Relaxed point defects in SnGe3 (P-4m2)

Each is one defect in a periodic cell, named by the atoms that it adds and removes. Nearby atoms may have rearranged, and its site needn't be the most stable one. Unless it was free, the lattice is the bulk crystal's, which may come from another functional.

Pd in place of one Sn atom (Ge36PdSn11), relaxed in r2SCAN:
48
Lattice="-4.1701 -8.3402 -5.9291 8.3402 -4.1701 -5.9291 -8.3402 8.3402 23.7163" pbc="T T T"
Ge 4.157 -10.658 -10.257
Ge 2.081 -10.43 -8.87
Ge 2.003 -8.337 -7.494
Pd -4.152 -8.331 -5.921
Sn -0.179 -8.34 -5.948
Sn 4.116 -8.326 -5.908
Ge -0.029 -6.261 -4.348
Ge 4.181 -6.235 -4.323
Ge 2.063 -6.252 -2.973
Ge -2.1 -6.258 -2.941
Ge -2.118 -4.15 -1.569
Ge 2.033 -4.154 -1.602
Sn 4.121 -4.143 -0.011
Sn -0.024 -4.029 0.028
Ge -4.169 -6.254 1.6
Ge 0.016 -6.204 1.584
Ge 4.143 -2.068 1.589
Ge 0.012 -1.844 1.593
Ge -2.062 -6.247 2.966
Ge -2.071 -2.064 2.982
Ge 2.086 -2.069 2.994
Ge -6.258 -4.171 4.334
Ge -2.058 -4.168 4.349
Ge -2.115 0.008 4.37
Ge 2.1 0.006 4.376
Sn -4.166 -4.17 5.914
Sn -0.012 0.004 5.939
Ge -4.177 -2.065 7.477
Ge 0.007 -2.095 7.515
Ge -6.229 -2.082 8.885
Ge -2.109 -2.103 8.865
Ge -2.098 2.082 8.889
Ge -6.22 -0.014 10.278
Ge -2.075 -0.028 10.251
Sn -4.136 -0.14 11.883
Sn -8.309 -0.013 11.861
Sn -4.155 4.169 11.879
Ge -8.319 -2.098 13.446
Ge -4.157 2.029 13.444
Ge -0.002 2.052 13.394
Ge -6.245 2.073 14.822
Ge -2.06 2.084 14.814
Ge -10.685 -0.024 16.173
Ge -6.15 4.165 16.195
Ge -1.817 4.176 16.199
Sn -8.294 4.141 17.743
Sn -4.003 4.166 17.774
Ge -6.278 6.245 20.71

Pd in place of one Ge atom (Ge35PdSn12), relaxed in r2SCAN:
48
Lattice="-4.1701 -8.3402 -5.9291 8.3402 -4.1701 -5.9291 -8.3402 8.3402 23.7163" pbc="T T T"
Pd 4.17 -10.42 -9.957
Ge 1.929 -10.429 -9.071
Ge 2.071 -8.388 -7.598
Sn 4.16 -8.369 -5.984
Sn 0.026 -8.35 -5.938
Ge 0.176 -6.262 -4.364
Ge 4.23 -6.271 -4.391
Ge -1.931 -6.262 -3.127
Ge 2.193 -6.264 -2.963
Ge -2.07 -4.221 -1.633
Ge 2.096 -4.173 -1.583
Sn 0.005 -4.149 -0.007
Ge -4.182 -6.268 1.567
Ge 0.003 -6.258 1.585
Ge 4.186 -2.089 1.594
Ge 0.04 -2.037 1.61
Ge -2.093 -6.253 2.939
Ge -2.061 -2.079 2.948
Ge 2.127 -2.096 3.003
Ge -6.237 -4.178 4.344
Ge -2.097 -4.166 4.316
Ge -2.102 0.041 4.269
Ge 2.111 0.04 4.293
Sn -4.164 -4.172 5.941
Sn -0.03 -4.174 5.916
Sn -4.154 0.007 5.927
Sn -0.004 0.022 5.861
Ge -4.168 -2.08 7.517
Ge -0.015 -2.065 7.467
Ge -6.256 -2.083 8.902
Ge -2.076 -2.076 8.886
Ge -2.084 2.067 8.915
Ge -6.236 -0.032 10.318
Ge -2.105 -0.033 10.313
Sn -4.163 4.139 11.85
Sn -4.163 -3.984 11.984
Sn -4.167 -0.176 11.975
Ge -8.531 -2.068 13.445
Ge -4.186 2.034 13.474
Ge -0.065 2.087 13.459
Ge -6.291 2.081 14.806
Ge -2.107 2.094 14.875
Ge -10.45 0.046 16.244
Ge -6.267 4.175 16.169
Ge -2.073 4.208 16.257
Sn -8.326 4.169 17.791
Sn -4.209 4.188 17.788
Ge -6.376 6.274 20.804
